Relaxed structures from a DFT study of these cases, among others:
- the reaction Al(C2H5)* + F* + C2H6(g) → Al(C2H5)2* + HF(g) at a top Al atom (originally bonded to 5 F) on α-AlF3(01-12) at its fivefold site
- the reaction Al(C2H5)2* + F* → Al vacancy + AlF(C2H5)2(g) at a top Al atom (originally bonded to 5 F) on α-AlF3(01-12) at its fivefold site
- the reaction Al* + 3 F* → Al vacancy + AlF3(g) at a top Al atom (originally bonded to 5 F) on α-AlF3(01-12) at its fivefold site
- the reaction Al* + 3 F* + 2 C2H6(g) → Al vacancy + AlF(C2H5)2(g) + 2 HF(g) at a top Al atom (originally bonded to 5 F) on α-AlF3(01-12) at its fivefold site
- the vacancy left by removing a top Al atom (originally bonded to 5 F) and 3 F on α-AlF3(01-12) at its fivefold site
- the etch reaction AlF3(s) + 2 C2H6(g) → AlF(C2H5)2(g) + 2 HF(g) of bulk AlF3 (R-3c)
- gaseous AlF(C2H5)2
- the reaction Al(C2H5)* + F* + Zn(C2H5)2(g) → Al(C2H5)2* + ZnF(C2H5)(g) at a top Al atom (originally bonded to 5 F) on α-AlF3(01-12) at its fivefold site

They can include metastable forms and reference structures, such as a clean host or a free molecule. Learned potentials proposed many of the starting structures, and made any amorphous part.

A slab (Al48C4F142H10), relaxed in r2SCAN+rVV10 with the first 56 atoms held:
204
Lattice="13.872 0 0 0.5614 13.8607 0 0 0 30" pbc="T T F"
F 6.68 0.451 6
F 13.616 0.451 6.001
F 3.353 3.916 6
F 10.285 3.914 6.001
F 6.958 7.379 6.001
F 13.898 7.383 6
F 3.633 10.847 6
F 10.57 10.849 6
F 1.965 0.369 7.363
F 8.901 0.369 7.363
F 3.991 1.794 7.396
F 10.927 1.794 7.397
F 5.574 3.834 7.363
F 12.509 3.834 7.362
F 0.663 5.26 7.395
F 7.6 5.259 7.396
F 2.246 7.3 7.363
F 9.181 7.299 7.362
F 4.272 8.725 7.396
F 11.207 8.725 7.395
F 5.854 10.765 7.363
F 12.791 10.765 7.363
F 0.944 12.19 7.396
F 7.88 12.19 7.396
Al 0.153 0.141 7.579
Al 7.089 0.141 7.579
Al 3.762 3.606 7.579
Al 10.697 3.606 7.58
Al 0.434 7.072 7.579
Al 7.37 7.071 7.579
Al 4.042 10.536 7.579
Al 10.978 10.537 7.579
Al 3.605 0.18 7.966
Al 10.541 0.18 7.967
Al 0.277 3.646 7.966
Al 7.214 3.645 7.967
Al 3.886 7.111 7.966
Al 10.822 7.111 7.965
Al 0.559 10.576 7.966
Al 7.494 10.576 7.966
F 6.93 1.913 8.076
F 13.866 1.913 8.076
F 2.002 3.298 8.083
F 8.938 3.297 8.086
F 3.603 5.378 8.076
F 10.539 5.378 8.075
F 5.611 6.763 8.085
F 12.546 6.763 8.082
F 7.211 8.843 8.075
F 14.147 8.843 8.077
F 2.283 10.227 8.084
F 9.219 10.228 8.083
F 3.883 12.308 8.076
F 10.819 12.308 8.077
F 5.891 13.693 8.084
F 12.827 13.693 8.084
F 4.093 3.357 9.449
F 0.815 6.807 9.424
F 7.737 6.816 9.438
F 4.421 10.265 9.422
F 11.362 10.285 9.432
F 1.098 13.732 9.424
F 8.045 13.71 9.409
F 11.066 3.36 9.456
F 3.288 0.595 9.614
F 10.21 0.597 9.604
F 6.883 4.08 9.599
F 13.86 4.079 9.612
F 3.586 7.51 9.625
F 10.515 7.564 9.612
F 7.185 10.988 9.618
F 14.117 11.001 9.619
F 7.629 1.992 10.844
F 9.048 4.07 10.814
F 11.245 5.511 10.84
F 5.47 0.58 10.853
F 12.403 0.588 10.884
F 0.691 2.013 10.908
F 2.114 4.053 10.949
F 5.74 7.52 10.909
F 12.682 7.556 10.882
F 7.876 8.938 10.907
F 0.952 8.952 10.892
F 2.41 10.999 10.879
F 9.354 10.992 10.896
F 4.565 12.401 10.87
F 11.501 12.426 10.913
F 4.269 5.461 10.977
Al 0.288 0.275 11.134
Al 7.222 0.266 11.11
Al 0.55 7.207 11.136
Al 4.163 10.667 11.135
Al 11.102 10.673 11.148
Al 3.875 3.719 11.207
Al 7.493 7.189 11.177
Al 3.76 0.265 11.337
Al 10.673 0.312 11.308
Al 7.375 3.733 11.312
Al 0.39 3.751 11.341
Al 10.794 3.788 11.255
Al 10.963 7.195 11.346
Al 7.632 10.662 11.348
Al 4.026 7.206 11.364
Al 0.701 10.676 11.351
F 5.611 3.333 11.519
F 3.486 2.005 11.624
F 10.416 2.024 11.6
F 12.558 3.391 11.597
F 7.104 5.487 11.615
F 14.036 5.512 11.626
F 2.266 6.894 11.615
F 9.214 6.891 11.612
F 3.766 8.98 11.607
F 10.723 8.983 11.634
F 5.876 10.354 11.622
F 12.819 10.367 11.63
F 7.389 12.43 11.601
F 14.327 12.44 11.627
F 2.564 13.792 11.614
F 9.499 13.796 11.622
F 6.928 0.729 12.845
F 13.85 0.738 12.879
F 10.524 4.2 12.875
F 7.196 7.644 12.931
F 14.122 7.661 12.88
F 3.846 11.153 12.874
F 10.81 11.19 12.906
F 7.834 3.425 13.029
F 3.499 4.089 12.971
F 11.063 0.099 13.087
F 0.711 3.499 13.138
F 11.367 6.94 13.068
F 4.409 6.998 13.083
F 1.092 10.403 13.082
F 8.031 10.387 13.066
F 4.766 13.846 13.051
F 5.747 4.357 13.689
F 2.189 0.643 14.311
F 8.16 12.519 14.294
F 4.409 2.151 14.362
F 7.733 5.603 14.449
F 2.394 7.629 14.402
F 9.338 7.612 14.36
F 4.551 9.121 14.428
F 11.523 9.075 14.379
F 6.01 11.068 14.422
F 12.958 11.064 14.419
F 1.288 12.529 14.429
Al 0.455 0.397 14.5
Al 7.303 0.38 14.485
F 1.076 5.6 14.458
Al 0.665 7.334 14.519
Al 4.266 10.848 14.52
Al 11.229 10.786 14.531
F 9.056 0.527 14.632
Al 4.261 3.924 14.613
Al 7.604 7.365 14.621
Al 7.178 3.869 14.686
Al 10.875 0.305 14.832
Al 3.935 0.43 14.863
Al 0.841 3.811 14.891
Al 11.098 7.304 14.86
Al 4.153 7.379 14.904
Al 0.854 10.777 14.914
Al 7.78 10.815 14.877
F 7.118 2.056 14.973
F 5.714 0.044 15.124
F 12.676 0.051 15.053
F 0.4 2.029 15.148
F 3.9 5.589 15.084
F 12.914 6.96 15.064
F 5.935 7.112 15.136
F 0.503 8.985 15.138
F 7.465 9.058 15.138
F 2.646 10.497 15.12
F 9.604 10.519 15.101
F 4.137 12.49 15.127
F 2.541 3.567 15.268
F 10.618 5.612 15.26
F 11.14 12.463 15.26
F 10.938 1.685 15.725
F 8.574 3.817 15.779
F 5.695 3.876 15.855
F 13.647 4.251 16.067
F 3.583 0.872 16.43
F 10.882 7.824 16.449
H 8.334 7.337 16.495
F 3.816 7.772 16.492
F 0.533 11.214 16.49
F 7.553 11.32 16.451
Al 9.631 5.046 16.648
H 7.25 6.034 17.059
C 8.275 6.42 17.126
H 11.527 3.619 17.471
H 9.469 2.262 18.03
C 10.67 4.085 17.965
C 8.496 6.974 18.546
H 9.475 7.447 18.626
C 9.855 3.02 18.717
H 11.097 4.798 18.68
H 7.739 7.706 18.83
H 8.996 3.449 19.24
H 8.459 6.161 19.274
H 10.454 2.497 19.467

A slab (Al48C4F142H10), relaxed in r2SCAN+rVV10 with the first 56 atoms held:
204
Lattice="13.872 0 0 0.5614 13.8607 0 0 0 30" pbc="T T F"
F 6.68 0.451 6
F 13.616 0.451 6.001
F 3.353 3.916 6
F 10.285 3.914 6.001
F 6.958 7.379 6.001
F 13.898 7.383 6
F 3.633 10.847 6
F 10.57 10.849 6
F 1.965 0.369 7.363
F 8.901 0.369 7.363
F 3.991 1.794 7.396
F 10.927 1.794 7.397
F 5.574 3.834 7.363
F 12.509 3.834 7.362
F 0.663 5.26 7.395
F 7.6 5.259 7.396
F 2.246 7.3 7.363
F 9.181 7.299 7.362
F 4.272 8.725 7.396
F 11.207 8.725 7.395
F 5.854 10.765 7.363
F 12.791 10.765 7.363
F 0.944 12.19 7.396
F 7.88 12.19 7.396
Al 0.153 0.141 7.579
Al 7.089 0.141 7.579
Al 3.762 3.606 7.579
Al 10.697 3.606 7.58
Al 0.434 7.072 7.579
Al 7.37 7.071 7.579
Al 4.042 10.536 7.579
Al 10.978 10.537 7.579
Al 3.605 0.18 7.966
Al 10.541 0.18 7.967
Al 0.277 3.646 7.966
Al 7.214 3.645 7.967
Al 3.886 7.111 7.966
Al 10.822 7.111 7.965
Al 0.559 10.576 7.966
Al 7.494 10.576 7.966
F 6.93 1.913 8.076
F 13.866 1.913 8.076
F 2.002 3.298 8.083
F 8.938 3.297 8.086
F 3.603 5.378 8.076
F 10.539 5.378 8.075
F 5.611 6.763 8.085
F 12.546 6.763 8.082
F 7.211 8.843 8.075
F 14.147 8.843 8.077
F 2.283 10.227 8.084
F 9.219 10.228 8.083
F 3.883 12.308 8.076
F 10.819 12.308 8.077
F 5.891 13.693 8.084
F 12.827 13.693 8.084
F 4.094 3.357 9.448
F 0.816 6.807 9.424
F 7.737 6.817 9.44
F 4.421 10.264 9.421
F 11.363 10.285 9.432
F 1.098 13.732 9.423
F 8.045 13.711 9.409
F 11.064 3.36 9.457
F 3.288 0.596 9.614
F 10.21 0.598 9.604
F 6.883 4.079 9.6
F 13.857 4.08 9.611
F 3.589 7.509 9.626
F 10.516 7.564 9.612
F 7.184 10.989 9.617
F 14.118 11.001 9.619
F 7.628 1.993 10.846
F 9.047 4.07 10.819
F 11.245 5.51 10.842
F 5.469 0.58 10.852
F 12.402 0.589 10.882
F 0.69 2.013 10.906
F 2.113 4.052 10.943
F 5.742 7.521 10.914
F 12.684 7.556 10.884
F 7.877 8.938 10.908
F 0.953 8.952 10.891
F 2.411 10.998 10.879
F 9.354 10.993 10.893
F 4.564 12.4 10.867
F 11.501 12.427 10.91
F 4.271 5.461 10.978
Al 0.287 0.275 11.132
Al 7.221 0.266 11.11
Al 0.553 7.207 11.136
Al 4.163 10.666 11.135
Al 11.102 10.674 11.147
Al 3.873 3.719 11.204
Al 7.495 7.189 11.18
Al 3.759 0.264 11.335
Al 10.674 0.311 11.308
Al 7.373 3.733 11.315
Al 0.389 3.751 11.338
Al 10.793 3.788 11.257
Al 10.965 7.196 11.346
Al 7.633 10.663 11.346
Al 4.029 7.206 11.368
Al 0.701 10.676 11.351
F 5.609 3.334 11.522
F 3.485 2.004 11.623
F 10.415 2.024 11.601
F 12.557 3.391 11.595
F 7.103 5.487 11.616
F 14.038 5.512 11.626
F 2.269 6.894 11.616
F 9.215 6.89 11.612
F 3.767 8.979 11.608
F 10.723 8.984 11.632
F 5.877 10.354 11.621
F 12.82 10.367 11.63
F 7.389 12.431 11.601
F 14.326 12.44 11.626
F 2.563 13.792 11.613
F 9.499 13.796 11.623
F 6.926 0.731 12.845
F 13.849 0.738 12.878
F 10.525 4.197 12.878
F 7.207 7.64 12.937
F 14.129 7.663 12.88
F 3.846 11.15 12.874
F 10.811 11.194 12.904
F 7.825 3.425 13.037
F 3.489 4.092 12.966
F 4.764 13.837 13.048
F 11.067 0.099 13.086
F 0.707 3.499 13.136
F 11.366 6.94 13.068
F 4.414 7 13.088
F 1.091 10.404 13.081
F 8.035 10.391 13.062
F 5.736 4.367 13.692
F 2.187 0.64 14.309
F 4.397 2.145 14.335
F 8.161 12.52 14.295
F 7.729 5.598 14.44
F 2.401 7.629 14.412
F 9.345 7.613 14.381
F 4.559 9.119 14.44
F 11.529 9.077 14.36
F 6.011 11.073 14.414
F 12.959 11.066 14.422
F 1.288 12.529 14.428
Al 0.454 0.396 14.498
Al 7.307 0.381 14.483
F 1.079 5.599 14.458
Al 0.673 7.334 14.518
Al 4.269 10.847 14.52
Al 11.23 10.786 14.528
F 9.06 0.525 14.62
Al 4.244 3.916 14.606
Al 7.616 7.358 14.628
Al 7.158 3.87 14.692
Al 10.875 0.302 14.832
Al 3.934 0.43 14.857
Al 0.83 3.812 14.889
Al 11.11 7.312 14.859
Al 4.163 7.374 14.912
Al 0.856 10.777 14.914
Al 7.781 10.815 14.871
F 7.137 2.056 14.98
F 5.715 0.05 15.12
F 12.675 0.05 15.053
F 0.395 2.028 15.146
F 3.899 5.585 15.086
F 12.922 6.957 15.057
F 5.946 7.104 15.148
F 0.506 8.985 15.137
F 7.46 9.06 15.122
F 2.648 10.496 15.118
F 9.606 10.515 15.098
F 4.139 12.489 15.129
F 2.53 3.563 15.263
F 10.617 5.623 15.266
F 11.138 12.462 15.26
F 10.931 1.675 15.737
F 5.654 3.831 15.845
F 8.504 3.869 15.847
F 13.632 4.252 16.06
F 3.587 0.881 16.422
F 10.919 7.846 16.445
F 7.552 11.317 16.447
F 3.829 7.762 16.502
F 0.537 11.212 16.491
Al 9.598 5.112 16.65
H 8.063 7.435 16.582
C 8.344 6.552 17.199
H 6.378 5.564 17.276
H 11.478 3.673 17.418
C 7.092 6.055 17.937
H 8.983 7.101 17.904
H 9.418 2.319 18.042
C 10.639 4.13 17.953
H 6.559 6.863 18.441
C 9.868 3.046 18.723
H 11.097 4.833 18.659
H 7.369 5.322 18.699
H 9.061 3.465 19.328
H 10.517 2.488 19.402

A slab (Al48C4F142H10), relaxed in r2SCAN+rVV10 with the first 56 atoms held:
204
Lattice="13.872 0 0 0.5614 13.8607 0 0 0 30" pbc="T T F"
F 6.68 0.451 6
F 13.616 0.451 6.001
F 3.353 3.916 6
F 10.285 3.914 6.001
F 6.958 7.379 6.001
F 13.898 7.383 6
F 3.633 10.847 6
F 10.57 10.849 6
F 1.965 0.369 7.363
F 8.901 0.369 7.363
F 3.991 1.794 7.396
F 10.927 1.794 7.397
F 5.574 3.834 7.363
F 12.509 3.834 7.362
F 0.663 5.26 7.395
F 7.6 5.259 7.396
F 2.246 7.3 7.363
F 9.181 7.299 7.362
F 4.272 8.725 7.396
F 11.207 8.725 7.395
F 5.854 10.765 7.363
F 12.791 10.765 7.363
F 0.944 12.19 7.396
F 7.88 12.19 7.396
Al 0.153 0.141 7.579
Al 7.089 0.141 7.579
Al 3.762 3.606 7.579
Al 10.697 3.606 7.58
Al 0.434 7.072 7.579
Al 7.37 7.071 7.579
Al 4.042 10.536 7.579
Al 10.978 10.537 7.579
Al 3.605 0.18 7.966
Al 10.541 0.18 7.967
Al 0.277 3.646 7.966
Al 7.214 3.645 7.967
Al 3.886 7.111 7.966
Al 10.822 7.111 7.965
Al 0.559 10.576 7.966
Al 7.494 10.576 7.966
F 6.93 1.913 8.076
F 13.866 1.913 8.076
F 2.002 3.298 8.083
F 8.938 3.297 8.086
F 3.603 5.378 8.076
F 10.539 5.378 8.075
F 5.611 6.763 8.085
F 12.546 6.763 8.082
F 7.211 8.843 8.075
F 14.147 8.843 8.077
F 2.283 10.227 8.084
F 9.219 10.228 8.083
F 3.883 12.308 8.076
F 10.819 12.308 8.077
F 5.891 13.693 8.084
F 12.827 13.693 8.084
F 4.117 3.335 9.427
F 0.823 6.803 9.417
F 7.731 6.817 9.447
F 4.422 10.267 9.427
F 11.363 10.288 9.43
F 1.102 13.73 9.421
F 8.034 13.717 9.42
F 11.056 3.358 9.453
F 3.297 0.594 9.62
F 10.208 0.598 9.603
F 6.871 4.06 9.61
F 13.839 4.092 9.599
F 3.594 7.527 9.622
F 10.518 7.565 9.609
F 7.19 10.988 9.621
F 14.124 11.004 9.618
F 9.037 4.068 10.826
F 11.249 5.507 10.826
F 5.463 0.583 10.884
F 12.402 0.59 10.878
F 0.685 2.013 10.887
F 7.596 1.994 10.866
F 2.108 4.043 10.898
F 4.259 5.463 10.916
F 5.745 7.522 10.933
F 12.693 7.558 10.871
F 7.886 8.939 10.907
F 0.962 8.952 10.879
F 2.419 10.996 10.888
F 9.357 10.997 10.901
F 4.564 12.403 10.894
F 11.504 12.429 10.902
Al 0.283 0.274 11.128
Al 7.219 0.264 11.131
Al 3.872 3.726 11.146
Al 0.557 7.209 11.126
Al 4.171 10.661 11.143
Al 11.106 10.676 11.147
Al 7.505 7.191 11.196
Al 10.673 0.312 11.31
Al 7.367 3.737 11.339
Al 0.376 3.751 11.309
Al 10.785 3.791 11.253
Al 10.973 7.193 11.342
Al 0.706 10.674 11.349
Al 3.756 0.269 11.354
Al 4.032 7.202 11.359
Al 7.64 10.659 11.357
F 3.491 2.025 11.624
F 10.412 2.024 11.6
F 5.587 3.4 11.589
F 12.55 3.387 11.578
F 7.09 5.491 11.626
F 14.044 5.511 11.616
F 2.273 6.885 11.602
F 9.227 6.881 11.608
F 3.774 8.968 11.624
F 10.724 8.984 11.619
F 5.883 10.348 11.623
F 12.825 10.367 11.626
F 7.39 12.426 11.614
F 14.331 12.439 11.623
F 2.561 13.807 11.62
F 9.499 13.799 11.626
F 6.925 0.713 12.876
F 13.853 0.737 12.873
F 3.46 4.145 12.902
F 10.534 4.205 12.873
F 7.244 7.658 12.944
F 14.156 7.668 12.87
F 3.868 11.133 12.884
F 10.823 11.215 12.899
F 7.786 3.396 13.043
F 11.406 6.927 13.047
F 4.166 0.02 13.084
F 11.084 0.098 13.083
F 0.687 3.486 13.094
F 4.393 6.908 13.078
F 1.097 10.394 13.075
F 8.033 10.387 13.08
F 5.698 4.098 14.074
F 11.569 9.084 14.209
F 7.812 5.566 14.272
F 2.159 0.635 14.387
F 1.032 5.58 14.441
F 2.428 7.559 14.427
F 9.393 7.581 14.387
F 4.557 9.06 14.398
F 1.3 12.512 14.394
F 8.138 12.5 14.375
Al 0.428 0.374 14.499
Al 7.309 0.375 14.519
F 4.28 2.146 14.509
Al 4.032 3.883 14.515
Al 0.698 7.34 14.508
Al 4.285 10.79 14.524
Al 11.245 10.766 14.514
F 6.024 11.005 14.472
F 12.975 11.058 14.451
F 9.074 0.5 14.566
Al 7.664 7.293 14.639
Al 10.863 0.262 14.836
Al 0.673 3.809 14.839
Al 7.389 3.861 14.805
Al 11.167 7.37 14.839
Al 3.902 0.372 14.929
Al 4.195 7.32 14.906
Al 0.877 10.776 14.914
Al 7.802 10.754 14.91
F 13.229 13.857 15.044
F 5.693 0.066 15.132
F 0.308 2.025 15.113
F 7.195 2.031 15.071
F 5.954 7.03 15.063
F 12.966 7.01 15.065
F 0.56 8.988 15.132
F 2.666 10.46 15.113
F 9.629 10.463 15.084
F 4.146 12.439 15.123
F 2.381 3.566 15.215
F 3.904 5.497 15.157
F 7.498 8.987 15.16
F 10.833 5.687 15.3
F 11.126 12.427 15.257
F 9.036 3.777 15.487
F 10.927 1.568 15.83
F 13.409 4.255 15.935
F 6.635 4.209 16.284
H 7.535 6.377 16.412
F 11.024 8.067 16.369
F 3.554 0.751 16.512
F 3.882 7.726 16.492
F 0.593 11.235 16.489
F 7.589 11.228 16.495
Al 9.787 5.001 16.584
H 8.946 7.445 16.84
C 8.48 6.463 16.981
H 11.42 3.38 17.603
H 12.479 5.649 17.945
C 10.835 4.211 18.006
C 7.971 6.395 18.437
H 7.433 5.464 18.615
C 11.771 5.238 18.668
H 7.3 7.221 18.68
H 10.174 3.772 18.762
H 11.224 6.084 19.092
H 8.811 6.436 19.132
H 12.357 4.796 19.478

A slab (Al48C4F142H10), relaxed in r2SCAN+rVV10 with the first 56 atoms held:
204
Lattice="13.872 0 0 0.5614 13.8607 0 0 0 30" pbc="T T F"
F 6.68 0.451 6
F 13.616 0.451 6.001
F 3.353 3.916 6
F 10.285 3.914 6.001
F 6.958 7.379 6.001
F 13.898 7.383 6
F 3.633 10.847 6
F 10.57 10.849 6
F 1.965 0.369 7.363
F 8.901 0.369 7.363
F 3.991 1.794 7.396
F 10.927 1.794 7.397
F 5.574 3.834 7.363
F 12.509 3.834 7.362
F 0.663 5.26 7.395
F 7.6 5.259 7.396
F 2.246 7.3 7.363
F 9.181 7.299 7.362
F 4.272 8.725 7.396
F 11.207 8.725 7.395
F 5.854 10.765 7.363
F 12.791 10.765 7.363
F 0.944 12.19 7.396
F 7.88 12.19 7.396
Al 0.153 0.141 7.579
Al 7.089 0.141 7.579
Al 3.762 3.606 7.579
Al 10.697 3.606 7.58
Al 0.434 7.072 7.579
Al 7.37 7.071 7.579
Al 4.042 10.536 7.579
Al 10.978 10.537 7.579
Al 3.605 0.18 7.966
Al 10.541 0.18 7.967
Al 0.277 3.646 7.966
Al 7.214 3.645 7.967
Al 3.886 7.111 7.966
Al 10.822 7.111 7.965
Al 0.559 10.576 7.966
Al 7.494 10.576 7.966
F 6.93 1.913 8.076
F 13.866 1.913 8.076
F 2.002 3.298 8.083
F 8.938 3.297 8.086
F 3.603 5.378 8.076
F 10.539 5.378 8.075
F 5.611 6.763 8.085
F 12.546 6.763 8.082
F 7.211 8.843 8.075
F 14.147 8.843 8.077
F 2.283 10.227 8.084
F 9.219 10.228 8.083
F 3.883 12.308 8.076
F 10.819 12.308 8.077
F 5.891 13.693 8.084
F 12.827 13.693 8.084
F 0.816 6.809 9.424
F 7.737 6.816 9.439
F 4.422 10.27 9.422
F 11.362 10.265 9.422
F 1.105 13.738 9.428
F 8.037 13.712 9.411
F 4.094 3.36 9.451
F 11.068 3.353 9.461
F 3.292 0.598 9.617
F 10.2 0.62 9.593
F 6.881 4.078 9.6
F 13.863 4.074 9.616
F 3.59 7.516 9.624
F 10.516 7.559 9.613
F 7.179 10.988 9.617
F 14.118 11.005 9.617
F 9.049 4.052 10.804
F 11.251 5.508 10.833
F 11.491 12.41 10.842
F 5.471 0.585 10.876
F 12.406 0.585 10.859
F 0.688 2.015 10.928
F 7.627 1.991 10.851
F 5.744 7.522 10.919
F 12.683 7.556 10.884
F 7.872 8.936 10.913
F 0.954 8.958 10.89
F 2.41 11.006 10.877
F 9.349 10.983 10.884
F 4.564 12.409 10.873
F 2.116 4.057 10.956
F 4.271 5.467 10.974
Al 0.284 0.278 11.141
Al 7.224 0.265 11.115
Al 0.551 7.213 11.134
Al 4.162 10.675 11.135
Al 11.101 10.665 11.133
Al 3.878 3.726 11.208
Al 7.499 7.186 11.177
Al 3.756 0.273 11.342
Al 10.678 0.294 11.276
Al 7.379 3.732 11.314
Al 0.388 3.756 11.348
Al 10.794 3.782 11.265
Al 0.701 10.681 11.35
Al 7.632 10.664 11.345
Al 4.026 7.213 11.362
Al 10.967 7.186 11.352
F 5.614 3.34 11.528
F 3.485 2.013 11.627
F 10.437 2.004 11.628
F 12.558 3.401 11.612
F 7.112 5.486 11.617
F 14.039 5.518 11.628
F 2.267 6.901 11.614
F 9.217 6.888 11.613
F 3.766 8.987 11.606
F 10.724 8.976 11.629
F 5.875 10.359 11.624
F 12.82 10.369 11.624
F 7.388 12.43 11.603
F 14.324 12.444 11.627
F 2.559 13.803 11.627
F 9.502 13.787 11.604
F 6.967 0.73 12.86
F 13.817 0.732 12.899
F 10.494 4.249 12.861
F 7.218 7.626 12.941
F 14.119 7.677 12.876
F 3.844 11.168 12.872
F 10.807 11.184 12.884
F 7.843 3.442 13.037
F 3.518 4.103 12.973
F 11.638 13.785 13.001
F 4.191 -0.001 13.062
F 0.719 3.507 13.145
F 11.361 6.939 13.084
F 4.404 7.009 13.081
F 1.097 10.42 13.081
F 8.034 10.393 13.063
F 5.77 4.378 13.702
F 2.171 0.661 14.344
F 8.181 12.532 14.279
F 4.421 2.164 14.366
F 1.077 5.617 14.424
F 2.394 7.646 14.394
F 9.339 7.554 14.418
F 4.541 9.142 14.424
F 11.508 9.083 14.367
F 6.012 11.085 14.415
F 12.961 11.067 14.412
F 1.254 12.557 14.444
Al 0.428 0.428 14.526
Al 7.316 0.384 14.508
Al 0.668 7.351 14.511
Al 11.231 10.802 14.514
Al 4.265 10.869 14.518
Al 4.28 3.94 14.615
F 7.734 5.613 14.577
Al 7.597 7.38 14.636
Al 10.903 0.349 14.691
F 11.102 1.986 14.744
Al 7.201 3.871 14.7
F 9.069 0.534 14.769
Al 3.934 0.447 14.87
Al 0.86 3.838 14.894
Al 11.111 7.292 14.888
Al 4.142 7.398 14.898
Al 0.85 10.793 14.915
Al 7.787 10.835 14.867
F 7.109 2.06 14.978
F 5.719 0.043 15.124
F 3.911 5.604 15.088
F 12.929 6.974 15.077
F 5.92 7.152 15.116
F 0.51 8.999 15.135
F 7.478 9.076 15.129
F 2.643 10.526 15.119
F 9.61 10.547 15.101
F 4.138 12.507 15.133
F 12.657 0.084 15.156
F 0.383 2.067 15.162
F 11.16 12.504 15.203
F 2.559 3.58 15.261
F 10.731 5.57 15.321
F 8.64 3.755 15.736
F 5.715 3.886 15.866
F 13.761 4.314 16.137
F 3.602 0.889 16.441
F 7.551 11.345 16.439
F 3.81 7.788 16.488
F 10.898 7.872 16.451
F 0.53 11.213 16.496
H 8.467 7.492 16.577
Al 9.978 4.617 16.656
H 11.925 2.984 16.798
H 7.101 6.324 16.92
H 9.817 1.514 16.976
C 7.982 6.83 17.319
C 11.092 3.232 17.454
C 10.328 1.956 17.84
C 9.016 5.84 17.847
H 7.607 7.535 18.066
H 10.981 1.192 18.273
H 11.552 3.654 18.356
H 9.79 6.399 18.386
H 9.542 2.146 18.577
H 8.533 5.213 18.608
